Relaxed surfaces of Cu4Te5Se (Pmmn)

Miller indices refer to the conventional cell with roughly a = 8.2 Å, b = 8.7 Å, c = 6.8 Å. A slab's termination, or an adsorbate's site, needn't be the most stable one. Unless it was free, the lattice is the bulk crystal's, which may come from another functional.

A (100) slab (16 Cu, 4 Se and 20 Te atoms), relaxed in r2SCAN:
40
Lattice="6.7372 0 0 0 8.8113 0 0 0 30.405" pbc="T T F"
Te 5.34 0.776 7.355
Te 5.34 3.63 7.355
Cu 3.753 2.203 8.738
Te 5.596 6.608 8.914
Se 1.486 2.203 9.191
Cu 0.151 0.12 9.284
Cu 0.151 4.286 9.284
Cu 4.126 6.608 11.01
Cu 2.856 2.203 11.148
Te 1.773 5.225 11.091
Te 1.773 7.992 11.091
Te 5.141 0.821 11.29
Te 5.141 3.585 11.29
Se 5.383 6.608 13.068
Cu 0.046 4.521 13.191
Cu 0.046 8.696 13.191
Te 1.469 2.203 13.273
Cu 3.929 6.608 14.944
Te 5.068 0.818 15.236
Te 5.068 3.587 15.236
Te 1.669 5.224 15.169
Te 1.669 7.993 15.169
Cu 2.808 2.203 15.461
Te 5.268 6.608 17.132
Cu 6.691 0.115 17.214
Cu 6.691 4.291 17.214
Se 1.354 2.203 17.337
Te 1.596 5.227 19.115
Te 1.596 7.99 19.115
Te 4.964 0.819 19.314
Te 4.964 3.587 19.314
Cu 3.881 6.608 19.257
Cu 2.611 2.203 19.395
Cu 6.586 4.525 21.121
Cu 6.586 8.692 21.121
Se 5.251 6.608 21.214
Te 1.141 2.203 21.491
Cu 2.984 6.608 21.667
Te 1.398 5.182 23.05
Te 1.398 8.035 23.05
